Relaxed structures: P63/mmc Mg(0001) on C2/c Y2GeO5(20-1)

21 cells of Mg(0001) on 3 of Y2GeO5(20-1), with [1-210] along [112]; the film is strained by +4.0% and −1.1% in the plane and −0.7% along its normal. The learned potential PET-MAD placed the film on the substrate, for up to three pairs of terminations. DFT then relaxed up to 6 Å on each side of the interface, with the rest of the substrate held and the rest of the film rigid, and the same atoms of each slab alone.

The interface (Ge30Mg105O150Y60), relaxed in r2SCAN+rVV10:
345
Lattice="3.4019 9.0443 0 -17.0093 9.0443 0 0 0 43.2" pbc="T T F"
O -6.502 5.425 6.681
O 0.301 5.425 6.681
O -9.904 14.469 6.681
O -0.327 1.491 7.404
O -10.533 10.535 7.404
O -3.729 10.535 7.404
O -5.029 3.167 7.818
O -14.079 7.994 7.773
O -7.276 7.994 7.773
O -0.472 7.994 7.773
Y -15.248 9.945 7.776
Y -8.444 9.945 7.776
Y -1.641 9.945 7.776
O -15.234 12.211 7.818
O -8.43 12.211 7.818
Y -0.344 3.69 7.932
Ge -6.146 6.602 7.873
Ge 0.658 6.602 7.873
Y -10.549 12.735 7.932
Y -3.745 12.735 7.932
Ge -9.547 15.646 7.873
O -2.478 4.53 8.235
O -12.684 13.574 8.235
O -5.88 13.574 8.235
O -11.372 7.182 8.448
O -4.568 7.182 8.448
O 2.235 7.182 8.448
O -13.42 10.742 8.815
O -6.616 10.742 8.815
O 0.187 10.742 8.815
Ge -3.66 3.412 8.873
Y -9.028 6.673 8.928
Y -2.224 6.673 8.928
Ge -13.865 12.457 8.873
Ge -7.062 12.457 8.873
Y -12.43 15.717 8.928
Y -11.59 9.514 8.994
Y -4.786 9.514 8.994
Y 2.018 9.514 8.994
O -6.828 5.779 9.336
O -0.024 5.779 9.336
O -10.23 14.824 9.336
O -16.194 8.91 9.389
O -9.391 8.91 9.389
O -2.587 8.91 9.389
O -0.847 2.582 9.903
O -11.053 11.627 9.903
O -4.249 11.627 9.903
O -4.254 3.971 10.413
O -14.46 13.016 10.413
O -7.656 13.016 10.413
O -9.556 6.583 10.971
O -2.752 6.583 10.971
O -12.957 15.627 10.971
Y -5.127 5.991 11.134
Y 1.677 5.991 11.134
Y -8.529 15.036 11.134
O -11.606 8.642 11.267
O -4.802 8.642 11.267
O 2.001 8.642 11.267
Ge -0.627 2.993 11.564
Y -16.146 8.83 11.6
Y -9.342 8.83 11.6
Y -2.539 8.83 11.6
Ge -10.833 12.038 11.564
Ge -4.029 12.038 11.564
O -14.136 9.851 11.768
O -7.332 9.851 11.768
O -0.528 9.851 11.768
O -6.724 4.545 11.941
O 0.079 4.545 11.941
O -10.126 13.589 11.941
O -6.792 7.137 12.22
O 0.011 7.137 12.22
O -10.194 16.181 12.22
O 0.49 1.869 12.277
O -9.716 10.913 12.277
O -2.912 10.913 12.277
Y -4.293 2.922 12.437
Ge -12.96 8.757 12.428
Ge -6.156 8.757 12.428
Ge 0.647 8.757 12.428
Y -14.498 11.966 12.437
Y -7.695 11.966 12.437
O -2.034 3.102 12.634
O -12.24 12.147 12.634
O -5.436 12.147 12.634
Y -8.556 5.701 12.756
Y -1.752 5.701 12.756
Y -11.958 14.745 12.756
O -4.072 5.162 12.976
O -14.278 14.207 12.976
O -7.474 14.207 12.976
O -9.151 7.795 13.56
O -2.347 7.795 13.56
O -12.553 16.839 13.56
O -12.553 9.251 14.038
O -5.749 9.251 14.038
O 1.055 9.251 14.038
O -4.072 2.839 14.623
O -14.278 11.884 14.623
O -7.474 11.884 14.623
Y -1.752 2.301 14.842
Y -11.958 11.345 14.842
Y -5.154 11.345 14.842
O -8.838 4.899 14.965
O -2.034 4.899 14.965
O -12.24 13.944 14.965
Y -4.293 5.08 15.161
Ge -9.558 8.29 15.171
Ge -2.755 8.29 15.171
Y -14.498 14.124 15.161
Y -7.695 14.124 15.161
Ge -12.96 17.334 15.171
O -6.314 6.133 15.321
O 0.49 6.133 15.321
O -9.716 15.177 15.321
O 0.011 0.865 15.379
O -10.194 9.909 15.379
O -3.39 9.909 15.379
O -0.012 3.41 15.852
O -10.695 7.186 15.91
O -3.892 7.186 15.91
O -10.217 12.454 15.852
O -3.413 12.454 15.852
O -14.097 16.23 15.91
Ge -7.451 5.029 16.06
Ge -0.647 5.029 16.06
Y -12.716 8.239 16.07
Y -5.913 8.239 16.07
Y 0.891 8.239 16.07
Ge -10.853 14.074 16.06
O -14.975 8.419 16.266
O -8.171 8.419 16.266
O -1.368 8.419 16.266
Y -15.257 11.018 16.389
Y -8.453 11.018 16.389
Y -1.649 11.018 16.389
O -12.937 10.479 16.608
O -6.133 10.479 16.608
O 0.671 10.479 16.608
O -4.457 4.068 17.193
O -14.662 13.112 17.193
O -7.858 13.112 17.193
O -7.858 5.524 17.671
O -1.055 5.524 17.671
O -11.26 14.568 17.671
O -12.937 8.157 18.256
O -6.133 8.157 18.256
O 0.67 8.157 18.256
Y -8.453 7.618 18.475
Y -1.649 7.618 18.475
Y -11.855 16.663 18.475
O -14.975 10.217 18.597
O -8.171 10.217 18.597
O -1.368 10.217 18.597
Y -2.511 1.353 18.794
Ge -4.049 4.562 18.803
Y -12.716 10.397 18.794
Y -5.913 10.397 18.794
Ge -14.255 13.607 18.803
Ge -7.451 13.607 18.803
O -0.49 2.406 18.954
O -10.226 6.187 19.002
O -3.412 6.182 19.005
O -10.695 11.45 18.954
O -3.892 11.45 18.954
O -13.62 15.225 18.999
O -13.585 17.777 19.45
O -2.899 3.467 19.523
O -10.221 8.745 19.496
O -3.39 8.736 19.468
O -13.111 12.508 19.541
O -6.298 12.516 19.526
Y -7.68 4.508 19.7
Y -0.869 4.506 19.672
Ge -16.363 10.349 19.695
Ge -9.555 10.351 19.681
Ge -2.756 10.351 19.683
Y -11.08 13.538 19.691
O -5.423 4.711 19.915
O 1.382 4.694 19.909
O -8.831 13.735 19.903
Y -11.977 7.275 20.03
Y -5.152 7.292 20.037
Y 1.669 7.303 20.024
O -0.658 6.769 20.236
O -7.493 6.753 20.271
O -10.905 15.763 20.251
O -12.776 9.312 20.782
O -5.79 9.344 20.765
O 1.146 9.39 20.828
O -16.016 10.877 21.308
O -9.131 10.87 21.267
O -2.361 10.902 21.27
O -7.447 4.466 21.901
O -0.624 4.493 21.852
O -10.847 13.454 21.907
Y -5.147 3.925 22.153
Y -8.54 12.93 22.156
Y -15.368 13.004 22.163
O -8.881 15.461 22.235
O -5.457 6.467 22.332
O 1.384 6.472 22.262
Y -7.77 6.648 22.431
Y -0.95 6.677 22.369
Ge -13.001 9.82 22.422
Ge -6.144 9.842 22.388
Ge 0.702 9.84 22.447
Y -11.21 15.643 22.381
O -3.425 2.403 22.54
O -2.954 7.788 22.47
O -6.818 11.462 22.534
O -13.114 16.906 22.534
O -9.796 7.735 22.558
O -13.793 11.378 22.716
O -3.23 5.114 22.941
O -0.507 8.746 23.022
O -13.384 14.207 22.963
O -7.315 8.74 23.053
O -6.701 14.115 23.079
Y -9.306 9.83 23.239
O -11.48 10.18 23.165
Ge -10.905 6.627 23.327
Ge -3.998 6.67 23.314
O -13.97 8.637 23.311
Y -2.48 9.879 23.257
O -4.678 10.1 23.298
Ge -14.207 15.757 23.3
Y -1.685 3.462 23.441
Y -16.045 9.958 23.362
O -1.321 1.053 23.542
Y -11.822 12.405 23.55
Y -5.03 12.425 23.514
O 0.531 3.089 23.871
O -9.531 11.944 23.884
O -2.777 12.017 23.857
O -11.478 7.081 24.94
O 2.457 7.25 24.926
O -4.02 7.033 25.042
Mg -13.363 7.997 25.335
Mg -1.391 0.796 25.808
Mg 0.208 3.693 25.859
Mg -9.155 11.633 25.889
Mg -2.764 12.051 25.892
Mg -2.113 6.299 26.072
Mg 0.9 6.748 26.116
Mg -7.329 8.76 26.204
Mg -4.125 8.941 26.198
Mg -12.969 16.403 26.233
Mg -8.211 5.6 26.253
Mg -5.253 6.014 26.3
Mg -10.286 8.269 26.27
Mg -7.936 14.459 26.298
Mg -1.023 9.387 26.398
Mg -11.036 14.103 26.359
Mg -3.063 3.299 26.485
Mg -12.158 10.777 26.521
Mg -6.048 11.652 26.52
Mg -13.892 13.209 26.456
Mg -15.173 10.195 26.573
Mg 1.206 5.051 28.749
Mg -0.02 2.073 28.753
Mg -4.921 4.192 28.774
Mg -1.832 4.658 28.85
Mg -9.9 6.42 28.814
Mg -6.866 6.861 28.807
Mg -3.764 7.219 28.842
Mg -0.731 7.591 28.812
Mg 2.331 8.127 28.759
Mg -11.938 8.915 28.835
Mg -8.865 9.493 28.814
Mg -5.759 9.785 28.84
Mg -2.708 10.26 28.804
Mg -10.782 12.038 28.846
Mg -7.718 12.456 28.846
Mg -4.565 12.856 28.847
Mg -14.976 8.431 28.907
Mg 0.381 10.605 28.898
Mg -12.74 14.587 28.889
Mg -9.612 15.04 28.86
Mg -13.879 11.511 28.984
Mg -1.32 0.857 31.432
Mg -3.264 3.442 31.432
Mg -0.186 3.872 31.432
Mg -8.286 5.595 31.432
Mg -5.208 6.026 31.432
Mg -2.13 6.456 31.432
Mg 0.948 6.887 31.432
Mg -13.308 7.748 31.432
Mg -10.23 8.179 31.432
Mg -7.152 8.61 31.432
Mg -4.074 9.04 31.432
Mg -0.996 9.471 31.432
Mg -15.252 10.332 31.432
Mg -12.174 10.763 31.432
Mg -9.096 11.194 31.432
Mg -6.018 11.624 31.432
Mg -2.94 12.055 31.432
Mg -14.118 13.347 31.432
Mg -11.04 13.778 31.432
Mg -7.962 14.209 31.432
Mg -12.984 16.362 31.432
Mg -2.995 1.635 34.009
Mg 0.082 2.066 34.009
Mg -4.939 4.219 34.009
Mg -1.861 4.65 34.009
Mg 1.216 5.081 34.009
Mg -9.961 6.373 34.009
Mg -6.883 6.803 34.009
Mg -3.805 7.234 34.009
Mg -0.727 7.665 34.009
Mg 2.35 8.095 34.009
Mg -14.983 8.526 34.009
Mg -11.905 8.957 34.009
Mg -8.827 9.387 34.009
Mg -5.749 9.818 34.009
Mg -2.671 10.249 34.009
Mg -13.849 11.541 34.009
Mg -10.771 11.971 34.009
Mg -7.693 12.402 34.009
Mg -4.615 12.833 34.009
Mg -12.715 14.556 34.009
Mg -9.637 14.986 34.009
Mg -1.32 0.86 36.605
Mg -3.263 3.444 36.605
Mg -0.186 3.875 36.605
Mg -8.285 5.598 36.605
Mg -5.207 6.028 36.605
Mg -2.13 6.459 36.605
Mg 0.948 6.89 36.605
Mg -13.307 7.751 36.605
Mg -10.229 8.182 36.605
Mg -7.151 8.612 36.605
Mg -4.074 9.043 36.605
Mg -0.996 9.474 36.605
Mg -15.251 10.335 36.605
Mg -12.173 10.766 36.605
Mg -9.095 11.196 36.605
Mg -6.017 11.627 36.605
Mg -2.94 12.058 36.605
Mg -14.117 13.35 36.605
Mg -11.039 13.78 36.605
Mg -7.961 14.211 36.605
Mg -12.983 16.365 36.605

The strained slab of P63/mmc Mg(0001) alone (Mg105), relaxed in r2SCAN+rVV10:
105
Lattice="3.4019 9.0443 0 -17.0093 9.0443 0 0 0 24" pbc="T T F"
Mg -1.324 0.854 6.83
Mg -3.268 3.44 6.829
Mg -0.19 3.87 6.83
Mg -8.289 5.593 6.829
Mg -5.211 6.023 6.829
Mg -2.134 6.454 6.829
Mg 0.944 6.884 6.829
Mg -13.311 7.745 6.828
Mg -10.233 8.176 6.828
Mg -7.156 8.608 6.83
Mg -4.078 9.038 6.829
Mg -1 9.468 6.828
Mg -15.255 10.33 6.832
Mg -12.178 10.762 6.829
Mg -9.1 11.192 6.83
Mg -6.021 11.622 6.829
Mg -2.944 12.052 6.828
Mg -14.12 13.344 6.829
Mg -11.042 13.776 6.829
Mg -7.965 14.206 6.829
Mg -12.987 16.358 6.83
Mg -2.996 1.642 9.424
Mg 0.082 2.072 9.424
Mg -4.941 4.225 9.424
Mg -1.863 4.656 9.424
Mg 1.215 5.086 9.424
Mg -9.963 6.378 9.424
Mg -6.885 6.809 9.424
Mg -3.807 7.24 9.424
Mg -0.728 7.671 9.424
Mg 2.349 8.101 9.424
Mg -14.983 8.532 9.423
Mg -11.906 8.961 9.423
Mg -8.828 9.392 9.424
Mg -5.751 9.824 9.424
Mg -2.672 10.255 9.424
Mg -13.85 11.546 9.426
Mg -10.773 11.977 9.424
Mg -7.695 12.408 9.424
Mg -4.617 12.838 9.424
Mg -12.717 14.56 9.425
Mg -9.639 14.992 9.425
Mg -1.323 0.85 11.999
Mg -3.267 3.434 11.999
Mg -0.189 3.865 11.999
Mg -8.289 5.588 11.999
Mg -5.211 6.018 11.999
Mg -2.133 6.449 11.999
Mg 0.945 6.88 11.999
Mg -13.311 7.741 11.999
Mg -10.233 8.172 11.999
Mg -7.155 8.602 11.999
Mg -4.077 9.033 11.999
Mg -0.999 9.464 11.999
Mg -15.255 10.325 11.999
Mg -12.177 10.756 11.999
Mg -9.099 11.187 11.999
Mg -6.021 11.617 11.999
Mg -2.943 12.048 11.999
Mg -14.121 13.34 11.999
Mg -11.043 13.771 11.999
Mg -7.965 14.201 11.999
Mg -12.987 16.355 11.999
Mg -2.998 1.628 14.576
Mg 0.08 2.058 14.576
Mg -4.942 4.212 14.576
Mg -1.864 4.643 14.576
Mg 1.213 5.073 14.576
Mg -9.964 6.365 14.576
Mg -6.886 6.796 14.576
Mg -3.808 7.227 14.576
Mg -0.73 7.657 14.576
Mg 2.347 8.088 14.576
Mg -14.986 8.519 14.576
Mg -11.908 8.949 14.576
Mg -8.83 9.38 14.576
Mg -5.752 9.811 14.576
Mg -2.674 10.241 14.576
Mg -13.852 11.534 14.576
Mg -10.774 11.964 14.576
Mg -7.696 12.395 14.576
Mg -4.618 12.826 14.576
Mg -12.718 14.548 14.576
Mg -9.64 14.979 14.576
Mg -1.323 0.853 17.172
Mg -3.266 3.437 17.172
Mg -0.189 3.868 17.172
Mg -8.288 5.59 17.172
Mg -5.21 6.021 17.172
Mg -2.133 6.452 17.172
Mg 0.945 6.882 17.172
Mg -13.31 7.744 17.172
Mg -10.232 8.174 17.172
Mg -7.154 8.605 17.172
Mg -4.076 9.036 17.172
Mg -0.999 9.466 17.172
Mg -15.254 10.328 17.172
Mg -12.176 10.758 17.172
Mg -9.098 11.189 17.172
Mg -6.02 11.62 17.172
Mg -2.943 12.05 17.172
Mg -14.12 13.342 17.172
Mg -11.042 13.773 17.172
Mg -7.964 14.204 17.172
Mg -12.986 16.357 17.172
